Relaxed structures from a DFT study of Ru substituting for Al at the Σ3 (111)[1-10] symmetric tilt grain boundary in CsCl-type NiAl

They can include metastable forms and reference structures, such as a clean host or a free molecule. Learned potentials proposed many of the starting structures, and made any amorphous part.

A periodic cell (Al63Ni64Ru), relaxed in r2SCAN with the first 20 atoms held:
128
Lattice="8.0999 0 0 4.05 7.0148 0 0 0 27.1272" pbc="T T T"
Al 1.012 0.585 0
Al 5.062 0.585 0
Al 3.037 4.092 0
Al 7.087 4.092 0
Ni 5.062 2.923 1.181
Ni 9.112 2.923 1.181
Ni 7.087 6.43 1.181
Ni 11.137 6.43 1.181
Al 3.037 1.754 1.759
Al 7.087 1.754 1.759
Al 5.062 5.261 1.759
Al 9.112 5.261 1.759
Al 3.037 1.754 25.368
Al 7.087 1.754 25.368
Al 5.062 5.261 25.368
Al 9.112 5.261 25.368
Ni 5.062 2.923 25.946
Ni 9.112 2.923 25.946
Ni 7.087 6.43 25.946
Ni 11.137 6.43 25.946
Ni 1.013 0.585 2.587
Ni 5.062 0.586 2.587
Ni 3.038 4.092 2.587
Ni 7.087 4.092 2.587
Al 5.065 2.924 3.527
Al 9.114 2.923 3.526
Al 7.089 6.432 3.526
Al 11.14 6.432 3.526
Ni 3.041 1.756 4.296
Ni 7.089 1.756 4.297
Ni 5.065 5.262 4.297
Ni 9.115 5.263 4.288
Al 1.015 0.586 5.122
Al 5.065 0.585 5.12
Al 3.039 4.094 5.12
Al 7.091 4.094 5.12
Ni 5.065 2.925 5.984
Ni 9.115 2.921 5.979
Ni 7.087 6.434 5.979
Ni 11.143 6.434 5.98
Al 3.04 1.756 6.793
Al 7.09 1.755 6.793
Al 5.065 5.263 6.793
Al 9.116 5.263 6.783
Ni 1.015 0.586 7.603
Ni 5.065 0.587 7.592
Ni 3.041 4.093 7.592
Ni 7.089 4.093 7.593
Al 5.066 2.925 8.458
Al 9.116 2.924 8.456
Al 7.09 6.433 8.456
Al 11.142 6.433 8.456
Ni 3.035 1.752 9.294
Ni 7.099 1.753 9.294
Ni 5.067 5.272 9.294
Ni 9.117 5.264 9.271
Al 5.067 0.582 10.048
Al 3.038 4.098 10.048
Al 7.097 4.097 10.048
Al 1.017 0.587 10.055
Ni 5.069 2.927 10.948
Ni 9.119 2.914 10.985
Ni 7.083 6.441 10.985
Ni 11.155 6.441 10.985
Al 9.119 5.265 11.795
Al 3.075 1.775 11.875
Al 7.064 1.775 11.874
Al 5.069 5.23 11.874
Ni 1.02 0.589 12.38
Ni 5.069 0.584 12.39
Ni 3.04 4.099 12.39
Ni 7.099 4.099 12.39
Ru 5.07 2.927 13.563
Al 9.119 2.929 13.563
Al 7.096 6.433 13.563
Al 11.142 6.433 13.563
Ni 1.02 0.589 14.747
Ni 5.07 0.584 14.736
Ni 3.041 4.099 14.736
Ni 7.099 4.099 14.737
Al 3.075 1.775 15.252
Al 7.064 1.775 15.252
Al 5.069 5.23 15.252
Al 9.12 5.265 15.332
Ni 9.12 2.914 16.142
Ni 7.083 6.441 16.142
Ni 11.155 6.441 16.142
Ni 5.069 2.927 16.179
Al 1.017 0.587 17.072
Al 5.067 0.582 17.079
Al 3.038 4.098 17.079
Al 7.097 4.097 17.079
Ni 3.035 1.752 17.832
Ni 7.099 1.753 17.833
Ni 5.067 5.272 17.833
Ni 9.117 5.264 17.856
Al 5.066 2.925 18.669
Al 9.116 2.924 18.671
Al 7.09 6.433 18.671
Al 11.142 6.433 18.671
Ni 1.015 0.586 19.524
Ni 5.065 0.587 19.535
Ni 3.041 4.093 19.535
Ni 7.089 4.093 19.534
Al 3.041 1.756 20.334
Al 7.09 1.755 20.334
Al 5.065 5.263 20.334
Al 9.116 5.263 20.344
Ni 5.065 2.925 21.143
Ni 9.115 2.921 21.148
Ni 7.087 6.434 21.148
Ni 11.143 6.434 21.147
Al 1.015 0.586 22.005
Al 5.065 0.585 22.007
Al 3.039 4.094 22.007
Al 7.091 4.094 22.007
Ni 3.041 1.756 22.831
Ni 7.089 1.756 22.83
Ni 5.065 5.262 22.83
Ni 9.115 5.263 22.839
Al 5.065 2.924 23.6
Al 9.114 2.924 23.601
Al 7.089 6.432 23.601
Al 11.14 6.432 23.601
Ni 1.013 0.585 24.54
Ni 5.063 0.586 24.54
Ni 3.038 4.092 24.54
Ni 7.087 4.092 24.54

A periodic cell (Al63Ni64Ru), relaxed in r2SCAN with the first 20 atoms held:
128
Lattice="8.0999 0 0 4.05 7.0148 0 0 0 27.1272" pbc="T T T"
Al 1.012 0.585 0
Al 5.062 0.585 0
Al 3.037 4.092 0
Al 7.087 4.092 0
Ni 5.062 2.923 1.181
Ni 9.112 2.923 1.181
Ni 7.087 6.43 1.181
Ni 11.137 6.43 1.181
Al 3.037 1.754 1.759
Al 7.087 1.754 1.759
Al 5.062 5.261 1.759
Al 9.112 5.261 1.759
Al 3.037 1.754 25.368
Al 7.087 1.754 25.368
Al 5.062 5.261 25.368
Al 9.112 5.261 25.368
Ni 5.062 2.923 25.946
Ni 9.112 2.923 25.946
Ni 7.087 6.43 25.946
Ni 11.137 6.43 25.946
Ni 1.014 0.586 2.583
Ni 5.062 0.586 2.584
Ni 3.038 4.091 2.584
Ni 7.088 4.093 2.591
Al 5.064 2.924 3.529
Al 9.115 2.924 3.529
Al 7.09 6.433 3.529
Al 11.14 6.432 3.521
Ni 3.041 1.756 4.301
Ni 7.091 1.755 4.284
Ni 5.065 5.264 4.284
Ni 9.116 5.263 4.283
Al 1.016 0.587 5.117
Al 5.065 0.587 5.116
Al 3.041 4.093 5.116
Al 7.09 4.094 5.128
Ni 5.054 2.918 5.988
Ni 9.128 2.918 5.988
Ni 7.091 6.446 5.988
Ni 11.141 6.433 5.962
Al 3.041 1.756 6.826
Al 7.091 1.762 6.769
Al 5.071 5.26 6.769
Al 9.111 5.26 6.769
Ni 1.017 0.587 7.588
Ni 5.065 0.587 7.588
Ni 3.04 4.094 7.588
Ni 7.091 4.094 7.615
Al 11.142 6.433 8.421
Al 5.057 2.92 8.473
Al 9.126 2.921 8.473
Al 7.092 6.443 8.473
Ni 7.093 1.742 9.236
Ni 5.055 5.272 9.236
Ni 9.131 5.272 9.236
Ni 3.043 1.757 9.402
Al 1.025 0.592 10.027
Al 5.06 0.593 10.027
Al 3.043 4.086 10.027
Al 7.093 4.095 10.056
Ni 11.144 6.435 10.925
Ni 5.01 2.893 11.033
Ni 9.179 2.893 11.034
Ni 7.094 6.504 11.034
Al 7.094 1.77 11.741
Al 5.08 5.26 11.741
Al 9.109 5.26 11.742
Ni 0.95 0.549 12.331
Ni 5.14 0.549 12.331
Ni 3.045 4.178 12.331
Ni 7.095 4.097 12.378
Ru 3.044 1.758 12.751
Al 11.145 6.435 13.512
Al 5.151 2.975 13.585
Al 9.038 2.974 13.584
Al 7.094 6.341 13.584
Ni 1.048 0.606 14.687
Ni 5.042 0.606 14.686
Ni 3.046 4.064 14.686
Ni 7.096 4.097 14.772
Al 3.044 1.758 15.315
Al 7.095 1.751 15.344
Al 5.063 5.269 15.343
Al 9.126 5.27 15.343
Ni 11.145 6.435 16.048
Ni 5.081 2.934 16.169
Ni 9.108 2.935 16.17
Ni 7.095 6.422 16.17
Al 1.006 0.582 17.055
Al 5.079 0.582 17.055
Al 3.043 4.109 17.055
Al 7.092 4.095 17.108
Ni 3.042 1.757 17.812
Ni 7.092 1.762 17.878
Ni 5.072 5.262 17.878
Ni 9.112 5.261 17.876
Al 11.141 6.433 18.648
Al 5.059 2.922 18.679
Al 9.124 2.922 18.678
Al 7.091 6.441 18.678
Ni 1.006 0.582 19.52
Ni 5.074 0.582 19.521
Ni 3.04 4.104 19.521
Ni 7.09 4.094 19.549
Al 3.041 1.756 20.332
Al 7.091 1.754 20.352
Al 5.064 5.265 20.352
Al 9.117 5.264 20.351
Ni 5.066 2.926 21.146
Ni 9.115 2.926 21.145
Ni 7.091 6.432 21.145
Ni 11.14 6.432 21.148
Al 1.017 0.588 22.006
Al 5.062 0.588 22.006
Al 3.04 4.091 22.006
Al 7.09 4.094 22.017
Ni 3.04 1.756 22.836
Ni 7.09 1.753 22.839
Ni 5.063 5.264 22.839
Ni 9.118 5.265 22.838
Al 5.064 2.924 23.601
Al 9.115 2.924 23.601
Al 7.089 6.432 23.601
Al 11.139 6.432 23.601
Ni 1.012 0.584 24.541
Ni 5.063 0.584 24.541
Ni 3.037 4.093 24.541
Ni 7.088 4.092 24.545

A periodic cell (Al63Ni64Ru), relaxed in r2SCAN with the first 20 atoms held:
128
Lattice="8.0999 0 0 4.05 7.0148 0 0 0 27.1272" pbc="T T T"
Al 1.012 0.585 0
Al 5.062 0.585 0
Al 3.037 4.092 0
Al 7.087 4.092 0
Ni 5.062 2.923 1.181
Ni 9.112 2.923 1.181
Ni 7.087 6.43 1.181
Ni 11.137 6.43 1.181
Al 3.037 1.754 1.759
Al 7.087 1.754 1.759
Al 5.062 5.261 1.759
Al 9.112 5.261 1.759
Al 3.037 1.754 25.368
Al 7.087 1.754 25.368
Al 5.062 5.261 25.368
Al 9.112 5.261 25.368
Ni 5.062 2.923 25.946
Ni 9.112 2.923 25.946
Ni 7.087 6.43 25.946
Ni 11.137 6.43 25.946
Ni 1.013 0.585 2.588
Ni 5.062 0.583 2.58
Ni 3.035 4.093 2.58
Ni 7.09 4.094 2.58
Al 5.065 2.925 3.515
Al 9.115 2.929 3.527
Al 7.093 6.43 3.527
Al 11.136 6.43 3.526
Ni 3.044 1.758 4.273
Ni 7.087 1.758 4.273
Ni 5.066 5.259 4.273
Ni 9.116 5.263 4.299
Al 1.015 0.587 5.092
Al 5.065 0.583 5.116
Al 3.037 4.095 5.116
Al 7.093 4.096 5.116
Ni 5.066 2.925 5.941
Ni 9.116 2.939 5.988
Ni 7.103 6.426 5.988
Ni 11.129 6.426 5.986
Al 3.049 1.76 6.76
Al 7.081 1.76 6.759
Al 5.065 5.253 6.759
Al 9.115 5.263 6.796
Ni 1.014 0.586 7.487
Ni 5.064 0.57 7.602
Ni 3.025 4.102 7.602
Ni 7.104 4.102 7.602
Al 5.066 2.925 8.422
Al 9.116 2.866 8.496
Al 7.04 6.462 8.496
Al 11.191 6.462 8.494
Ni 3.097 1.788 9.229
Ni 7.037 1.787 9.226
Ni 5.066 5.201 9.226
Ni 9.117 5.264 9.268
Ru 1.019 0.588 10.015
Al 5.068 0.586 10.051
Al 3.042 4.096 10.051
Al 7.094 4.096 10.051
Ni 5.07 2.927 10.982
Ni 9.121 2.976 11.037
Ni 7.137 6.412 11.037
Ni 11.103 6.411 11.036
Al 3.026 1.748 11.736
Al 7.115 1.748 11.734
Al 5.071 5.289 11.734
Al 9.12 5.266 11.85
Ni 1.02 0.589 12.397
Ni 5.071 0.614 12.399
Ni 3.067 4.085 12.399
Ni 7.075 4.085 12.399
Al 5.07 2.927 13.558
Al 9.119 2.913 13.582
Al 7.082 6.441 13.582
Al 11.157 6.442 13.582
Ni 1.021 0.59 14.768
Ni 5.072 0.591 14.753
Ni 3.047 4.097 14.753
Ni 7.096 4.098 14.753
Al 3.046 1.759 15.327
Al 7.096 1.759 15.327
Al 5.071 5.266 15.327
Al 9.121 5.267 15.329
Ni 5.071 2.928 16.159
Ni 9.121 2.931 16.163
Ni 7.098 6.434 16.163
Ni 11.144 6.434 16.163
Al 1.019 0.589 17.102
Al 5.069 0.589 17.095
Al 3.044 4.096 17.095
Al 7.093 4.095 17.096
Ni 3.046 1.759 17.863
Ni 7.09 1.759 17.862
Ni 5.068 5.262 17.862
Ni 9.118 5.264 17.854
Al 5.067 2.926 18.686
Al 9.117 2.927 18.687
Al 7.093 6.433 18.687
Al 11.141 6.433 18.686
Ni 1.016 0.587 19.543
Ni 5.066 0.587 19.546
Ni 3.041 4.094 19.546
Ni 7.09 4.094 19.546
Al 9.116 5.264 20.349
Al 3.041 1.756 20.353
Al 7.092 1.756 20.352
Al 5.066 5.264 20.352
Ni 5.066 2.926 21.155
Ni 9.116 2.926 21.156
Ni 7.092 6.432 21.156
Ni 11.14 6.432 21.156
Al 1.016 0.587 22.017
Al 5.066 0.587 22.018
Al 3.041 4.094 22.018
Al 7.09 4.094 22.017
Ni 3.04 1.756 22.84
Ni 7.09 1.756 22.84
Ni 5.065 5.263 22.84
Ni 9.116 5.263 22.839
Al 5.064 2.924 23.605
Al 9.115 2.924 23.605
Al 7.09 6.432 23.605
Al 11.14 6.432 23.605
Ni 1.013 0.585 24.546
Ni 5.063 0.585 24.547
Ni 3.037 4.093 24.547
Ni 7.088 4.093 24.547

A slab (Al63Ni64Ru), relaxed in r2SCAN with the first 20 atoms held:
128
Lattice="8.0999 0 0 4.05 7.0148 0 0 0 38.69" pbc="T T F"
Al 3.035 1.76 18.097
Al 7.085 1.76 18.097
Al 5.06 5.267 18.097
Al 9.11 5.267 18.097
Ni 5.06 2.929 18.69
Ni 9.11 2.929 18.69
Ni 7.085 6.436 18.69
Ni 11.135 6.436 18.69
Al 1.01 0.59 19.867
Al 5.06 0.59 19.867
Al 3.035 4.098 19.867
Al 7.085 4.098 19.867
Ni 5.06 2.929 21.057
Ni 9.11 2.929 21.057
Ni 7.085 6.436 21.057
Ni 11.135 6.436 21.057
Al 3.035 1.76 21.625
Al 7.085 1.76 21.625
Al 5.06 5.267 21.625
Al 9.11 5.267 21.625
Al 11.135 6.434 6.543
Al 5.018 2.902 6.623
Al 9.151 2.902 6.623
Al 7.084 6.482 6.622
Ni 0.95 0.553 7.352
Ni 5.119 0.553 7.352
Ni 7.084 4.094 7.388
Ni 3.034 4.164 7.353
Ru 3.035 1.758 7.819
Al 7.084 1.755 8.067
Al 5.058 5.265 8.067
Al 9.11 5.265 8.066
Ni 5.115 2.958 9.028
Ni 9.053 2.958 9.028
Ni 7.084 6.369 9.027
Ni 11.134 6.433 8.961
Al 1.037 0.604 9.744
Al 5.032 0.604 9.744
Al 3.034 4.064 9.744
Al 7.084 4.096 9.829
Ni 3.035 1.758 10.466
Ni 7.084 1.741 10.608
Ni 5.045 5.273 10.607
Ni 9.124 5.273 10.607
Al 5.054 2.925 11.443
Al 9.114 2.925 11.443
Al 7.084 6.441 11.443
Al 11.134 6.435 11.416
Ni 0.997 0.582 12.241
Ni 5.072 0.582 12.242
Ni 3.035 4.112 12.241
Ni 7.084 4.097 12.301
Al 3.034 1.759 13.04
Al 7.084 1.757 13.095
Al 5.059 5.266 13.094
Al 9.11 5.266 13.094
Ni 5.053 2.924 13.892
Ni 9.115 2.924 13.892
Ni 7.084 6.441 13.892
Ni 11.134 6.434 13.889
Al 1.01 0.589 14.738
Al 5.059 0.589 14.738
Al 3.034 4.096 14.738
Al 7.084 4.096 14.757
Ni 3.034 1.758 15.55
Ni 7.084 1.754 15.58
Ni 5.056 5.267 15.581
Ni 9.113 5.267 15.581
Al 5.056 2.925 16.342
Al 9.113 2.925 16.341
Al 7.085 6.438 16.341
Al 11.135 6.435 16.339
Ni 1.008 0.589 17.277
Ni 5.061 0.589 17.277
Ni 3.035 4.099 17.277
Ni 7.085 4.098 17.282
Ni 1.01 0.59 22.459
Ni 5.06 0.59 22.459
Ni 3.035 4.098 22.46
Ni 7.085 4.097 22.46
Al 5.06 2.926 23.396
Al 9.11 2.926 23.396
Al 7.085 6.434 23.396
Al 11.135 6.434 23.397
Ni 3.035 1.756 24.157
Ni 7.085 1.756 24.156
Ni 5.06 5.264 24.156
Ni 9.11 5.264 24.156
Al 1.01 0.587 24.99
Al 5.06 0.587 24.99
Al 3.035 4.094 24.99
Al 7.085 4.094 24.989
Ni 5.06 2.925 25.844
Ni 9.11 2.925 25.844
Ni 7.085 6.433 25.844
Ni 11.135 6.433 25.845
Al 3.035 1.755 26.652
Al 7.085 1.755 26.652
Al 5.06 5.262 26.652
Al 9.11 5.262 26.652
Ni 1.01 0.585 27.466
Ni 5.06 0.585 27.466
Ni 3.035 4.093 27.466
Ni 7.085 4.093 27.466
Al 5.06 2.924 28.329
Al 9.11 2.924 28.329
Al 7.085 6.432 28.329
Al 11.135 6.432 28.329
Ni 3.035 1.754 29.135
Ni 7.085 1.754 29.134
Ni 5.06 5.262 29.134
Ni 9.11 5.262 29.134
Al 1.01 0.586 29.914
Al 5.06 0.586 29.914
Al 3.035 4.093 29.914
Al 7.085 4.093 29.914
Ni 5.06 2.923 30.856
Ni 9.11 2.923 30.856
Ni 7.085 6.43 30.856
Ni 11.135 6.43 30.856
Al 3.035 1.754 31.671
Al 7.085 1.754 31.671
Al 5.06 5.261 31.671
Al 9.11 5.261 31.671
Ni 1.01 0.585 32.181
Ni 5.06 0.585 32.181
Ni 3.035 4.092 32.181
Ni 7.085 4.092 32.181

A slab (Al63Ni64Ru), relaxed in r2SCAN with the first 20 atoms held:
128
Lattice="8.0999 0 0 4.05 7.0148 0 0 0 38.69" pbc="T T F"
Al 3.035 1.76 18.097
Al 7.085 1.76 18.097
Al 5.06 5.267 18.097
Al 9.11 5.267 18.097
Ni 5.06 2.929 18.69
Ni 9.11 2.929 18.69
Ni 7.085 6.436 18.69
Ni 11.135 6.436 18.69
Al 1.01 0.59 19.867
Al 5.06 0.59 19.867
Al 3.035 4.098 19.867
Al 7.085 4.098 19.867
Ni 5.06 2.929 21.057
Ni 9.11 2.929 21.057
Ni 7.085 6.436 21.057
Ni 11.135 6.436 21.057
Al 3.035 1.76 21.625
Al 7.085 1.76 21.625
Al 5.06 5.267 21.625
Al 9.11 5.267 21.625
Al 5.06 2.923 6.522
Al 9.11 2.923 6.522
Al 7.085 6.43 6.522
Al 11.135 6.43 6.522
Ni 1.01 0.581 7.365
Ni 5.06 0.581 7.365
Ni 3.035 4.089 7.365
Ni 7.085 4.089 7.365
Al 3.035 1.751 8.04
Al 7.085 1.751 8.04
Al 5.06 5.259 8.04
Al 9.11 5.259 8.039
Ni 5.06 2.92 8.955
Ni 9.11 2.92 8.955
Ni 7.085 6.427 8.955
Ni 11.135 6.427 8.955
Al 1.01 0.583 9.781
Al 5.06 0.583 9.781
Al 3.035 4.09 9.781
Al 7.085 4.09 9.781
Ni 3.035 1.753 10.59
Ni 7.085 1.753 10.591
Ni 5.06 5.261 10.591
Ni 9.11 5.261 10.59
Al 5.06 2.922 11.422
Al 9.11 2.922 11.422
Al 7.085 6.43 11.422
Al 11.135 6.43 11.422
Ni 1.01 0.587 12.269
Ni 5.06 0.587 12.269
Ni 3.035 4.095 12.269
Ni 7.085 4.095 12.269
Al 3.035 1.755 13.082
Al 7.085 1.755 13.082
Al 5.06 5.263 13.082
Al 9.11 5.263 13.083
Ni 5.06 2.924 13.886
Ni 9.11 2.924 13.886
Ni 7.085 6.431 13.885
Ni 11.135 6.431 13.886
Al 1.01 0.587 14.75
Al 5.06 0.587 14.75
Al 3.035 4.094 14.75
Al 7.085 4.094 14.75
Ni 3.035 1.756 15.568
Ni 7.085 1.756 15.568
Ni 5.06 5.264 15.568
Ni 9.11 5.264 15.568
Al 5.06 2.926 16.341
Al 9.11 2.926 16.341
Al 7.085 6.434 16.341
Al 11.135 6.434 16.341
Ni 1.01 0.59 17.281
Ni 5.06 0.59 17.282
Ni 3.035 4.097 17.282
Ni 7.085 4.097 17.282
Ni 1.01 0.589 22.474
Ni 5.06 0.587 22.456
Ni 3.032 4.099 22.456
Ni 7.088 4.099 22.456
Al 5.06 2.926 23.39
Al 9.11 2.929 23.404
Al 7.088 6.432 23.404
Al 11.132 6.432 23.404
Ni 3.035 1.756 24.141
Ni 7.085 1.756 24.141
Ni 5.06 5.264 24.142
Ni 9.11 5.264 24.166
Al 1.01 0.589 24.994
Al 5.06 0.586 24.987
Al 3.034 4.097 24.988
Al 7.087 4.097 24.988
Ni 5.06 2.927 25.813
Ni 9.11 2.94 25.87
Ni 7.097 6.427 25.871
Ni 11.124 6.427 25.87
Al 3.042 1.762 26.628
Al 7.079 1.762 26.628
Al 5.06 5.258 26.63
Al 9.11 5.265 26.664
Ni 1.01 0.59 27.439
Ni 5.061 0.569 27.472
Ni 3.019 4.105 27.472
Ni 7.102 4.105 27.471
Al 5.061 2.926 28.299
Al 9.111 2.871 28.387
Al 7.036 6.461 28.388
Al 11.186 6.462 28.388
Ni 3.085 1.784 29.079
Ni 7.037 1.784 29.078
Ni 5.061 5.205 29.083
Ni 9.111 5.264 29.118
Al 5.061 0.582 29.912
Al 3.031 4.096 29.912
Al 7.09 4.097 29.912
Ru 1.011 0.587 30.008
Ni 5.061 2.925 30.842
Ni 9.111 2.986 30.915
Ni 7.138 6.402 30.917
Ni 11.084 6.402 30.918
Al 3.007 1.739 31.589
Al 7.114 1.739 31.588
Al 5.061 5.297 31.591
Al 9.111 5.264 31.731
Ni 5.061 0.63 32.179
Ni 3.073 4.073 32.179
Ni 7.049 4.073 32.179
Ni 1.01 0.588 32.315

A slab (Al63Ni64Ru), relaxed in r2SCAN with the first 20 atoms held:
128
Lattice="8.0999 0 0 4.05 7.0148 0 0 0 38.69" pbc="T T F"
Al 3.035 1.76 18.097
Al 7.085 1.76 18.097
Al 5.06 5.267 18.097
Al 9.11 5.267 18.097
Ni 5.06 2.929 18.69
Ni 9.11 2.929 18.69
Ni 7.085 6.436 18.69
Ni 11.135 6.436 18.69
Al 1.01 0.59 19.867
Al 5.06 0.59 19.867
Al 3.035 4.098 19.867
Al 7.085 4.098 19.867
Ni 5.06 2.929 21.057
Ni 9.11 2.929 21.057
Ni 7.085 6.436 21.057
Ni 11.135 6.436 21.057
Al 3.035 1.76 21.625
Al 7.085 1.76 21.625
Al 5.06 5.267 21.625
Al 9.11 5.267 21.625
Ru 5.06 2.926 6.533
Al 9.11 2.941 6.546
Al 7.098 6.427 6.546
Al 11.123 6.427 6.546
Ni 5.06 0.572 7.342
Ni 3.022 4.103 7.34
Ni 7.099 4.103 7.34
Ni 1.011 0.588 7.372
Al 3.086 1.786 7.993
Al 7.035 1.786 7.993
Al 5.061 5.206 7.993
Al 9.11 5.264 8.043
Ni 9.11 2.916 8.975
Ni 7.077 6.437 8.976
Ni 11.143 6.437 8.976
Ni 5.061 2.926 9.064
Al 1.01 0.589 9.76
Al 5.06 0.579 9.783
Al 3.027 4.1 9.782
Al 7.094 4.1 9.782
Ni 3.027 1.753 10.574
Ni 7.094 1.753 10.574
Ni 5.061 5.275 10.573
Ni 9.11 5.266 10.598
Al 5.06 2.928 11.443
Al 9.11 2.93 11.429
Al 7.087 6.434 11.43
Al 11.133 6.434 11.43
Ni 1.01 0.59 12.234
Ni 5.06 0.587 12.274
Ni 3.032 4.098 12.274
Ni 7.088 4.098 12.273
Al 3.034 1.758 13.078
Al 7.087 1.758 13.078
Al 5.06 5.267 13.078
Al 9.11 5.265 13.09
Ni 5.06 2.927 13.892
Ni 9.11 2.926 13.89
Ni 7.084 6.436 13.89
Ni 11.137 6.436 13.89
Al 1.01 0.589 14.739
Al 5.06 0.587 14.749
Al 3.034 4.097 14.749
Al 7.087 4.097 14.749
Ni 3.035 1.757 15.566
Ni 7.085 1.758 15.566
Ni 5.06 5.266 15.565
Ni 9.11 5.265 15.585
Al 5.06 2.928 16.343
Al 9.11 2.924 16.342
Al 7.082 6.436 16.343
Al 11.138 6.436 16.342
Ni 1.01 0.59 17.279
Ni 5.06 0.589 17.279
Ni 3.034 4.098 17.278
Ni 7.086 4.098 17.278
Ni 1.01 0.59 22.46
Ni 5.06 0.59 22.461
Ni 3.035 4.097 22.46
Ni 7.085 4.097 22.46
Al 5.06 2.926 23.397
Al 9.11 2.926 23.397
Al 7.085 6.434 23.397
Al 11.135 6.434 23.397
Ni 3.035 1.756 24.157
Ni 7.085 1.756 24.157
Ni 5.06 5.264 24.157
Ni 9.11 5.264 24.156
Al 1.01 0.587 24.991
Al 5.06 0.587 24.991
Al 3.035 4.094 24.991
Al 7.085 4.094 24.991
Ni 5.06 2.926 25.845
Ni 9.11 2.926 25.845
Ni 7.085 6.433 25.845
Ni 11.135 6.433 25.845
Al 3.035 1.755 26.653
Al 7.085 1.755 26.653
Al 5.06 5.263 26.653
Al 9.11 5.263 26.653
Ni 1.01 0.586 27.467
Ni 5.06 0.586 27.467
Ni 3.035 4.093 27.467
Ni 7.085 4.093 27.467
Al 5.06 2.925 28.33
Al 9.11 2.925 28.33
Al 7.085 6.432 28.33
Al 11.135 6.432 28.33
Ni 3.035 1.755 29.136
Ni 7.085 1.755 29.136
Ni 5.06 5.262 29.136
Ni 9.11 5.262 29.136
Al 1.01 0.586 29.916
Al 5.06 0.586 29.916
Al 3.035 4.093 29.916
Al 7.085 4.093 29.916
Ni 5.06 2.923 30.857
Ni 9.11 2.923 30.857
Ni 7.085 6.431 30.857
Ni 11.135 6.431 30.857
Al 3.035 1.754 31.672
Al 7.085 1.754 31.672
Al 5.06 5.261 31.673
Al 9.11 5.261 31.672
Ni 1.01 0.585 32.183
Ni 5.06 0.585 32.183
Ni 3.035 4.092 32.183
Ni 7.085 4.092 32.183

A slab (Al63Ni64Ru), relaxed in r2SCAN with the first 20 atoms held:
128
Lattice="8.0999 0 0 4.05 7.0148 0 0 0 38.69" pbc="T T F"
Al 3.035 1.76 18.097
Al 7.085 1.76 18.097
Al 5.06 5.267 18.097
Al 9.11 5.267 18.097
Ni 5.06 2.929 18.69
Ni 9.11 2.929 18.69
Ni 7.085 6.436 18.69
Ni 11.135 6.436 18.69
Al 1.01 0.59 19.867
Al 5.06 0.59 19.867
Al 3.035 4.098 19.867
Al 7.085 4.098 19.867
Ni 5.06 2.929 21.057
Ni 9.11 2.929 21.057
Ni 7.085 6.436 21.057
Ni 11.135 6.436 21.057
Al 3.035 1.76 21.625
Al 7.085 1.76 21.625
Al 5.06 5.267 21.625
Al 9.11 5.267 21.625
Al 9.11 2.946 6.559
Al 7.104 6.422 6.559
Al 11.116 6.422 6.559
Ni 1.01 0.586 7.338
Ni 5.06 0.523 7.445
Ni 2.984 4.122 7.442
Ni 7.135 4.122 7.442
Al 3.062 1.77 8.005
Al 7.057 1.77 8.005
Al 5.06 5.233 8.008
Al 9.11 5.26 8.064
Ni 5.06 2.925 8.881
Ni 9.11 2.913 9.002
Ni 7.076 6.436 9.003
Ni 11.143 6.436 9.003
Al 1.01 0.588 9.757
Al 5.06 0.598 9.799
Al 3.043 4.089 9.798
Al 7.076 4.089 9.798
Ni 3.03 1.754 10.582
Ni 7.089 1.754 10.582
Ni 5.06 5.27 10.582
Ni 9.11 5.264 10.588
Al 5.06 2.926 11.401
Al 9.11 2.928 11.438
Al 7.086 6.432 11.44
Al 11.133 6.432 11.44
Ni 1.01 0.59 12.255
Ni 5.06 0.593 12.266
Ni 3.038 4.094 12.267
Ni 7.082 4.094 12.267
Al 3.036 1.758 13.082
Al 7.084 1.758 13.082
Al 5.06 5.264 13.082
Al 9.11 5.265 13.089
Ni 5.06 2.927 13.881
Ni 9.11 2.925 13.893
Ni 7.083 6.434 13.894
Ni 11.136 6.434 13.894
Al 1.01 0.589 14.747
Al 5.06 0.59 14.748
Al 3.036 4.095 14.748
Al 7.084 4.095 14.748
Ni 3.033 1.756 15.57
Ni 7.087 1.756 15.57
Ni 5.06 5.267 15.571
Ni 9.11 5.264 15.575
Al 5.06 2.927 16.34
Al 9.11 2.926 16.343
Al 7.084 6.435 16.343
Al 11.135 6.435 16.343
Ni 1.01 0.59 17.284
Ni 5.06 0.591 17.28
Ni 3.035 4.097 17.279
Ni 7.085 4.097 17.279
Ni 1.01 0.59 22.462
Ni 5.06 0.589 22.456
Ni 3.034 4.098 22.456
Ni 7.086 4.098 22.456
Al 5.06 2.927 23.394
Al 9.11 2.926 23.398
Al 7.084 6.435 23.398
Al 11.136 6.435 23.398
Ni 9.11 5.265 24.148
Ni 3.035 1.757 24.161
Ni 7.085 1.757 24.161
Ni 5.06 5.264 24.161
Al 1.01 0.588 24.993
Al 5.06 0.586 24.987
Al 3.033 4.097 24.987
Al 7.087 4.097 24.987
Ni 5.06 2.927 25.833
Ni 9.11 2.925 25.851
Ni 7.084 6.435 25.851
Ni 11.136 6.435 25.851
Al 9.11 5.265 26.647
Al 3.034 1.757 26.657
Al 7.085 1.757 26.657
Al 5.06 5.265 26.657
Ni 1.01 0.587 27.472
Ni 5.06 0.577 27.462
Ni 3.025 4.101 27.461
Ni 7.094 4.101 27.461
Al 5.06 2.926 28.28
Al 9.11 2.92 28.335
Al 7.079 6.436 28.335
Al 11.14 6.437 28.335
Ni 9.11 5.263 29.135
Ni 3.026 1.751 29.152
Ni 7.094 1.751 29.152
Ni 5.06 5.275 29.153
Al 1.01 0.588 29.931
Al 5.06 0.578 29.915
Al 3.027 4.099 29.914
Al 7.092 4.099 29.914
Ni 5.06 2.924 30.686
Ni 9.109 2.936 30.865
Ni 7.094 6.426 30.865
Ni 11.125 6.426 30.865
Al 3.057 1.768 31.727
Al 7.062 1.768 31.727
Al 5.059 5.237 31.728
Al 9.109 5.263 31.725
Ni 1.01 0.586 32.195
Ni 5.059 0.607 32.218
Ni 3.051 4.083 32.217
Ni 7.067 4.083 32.218
Ru 5.059 2.924 33.111
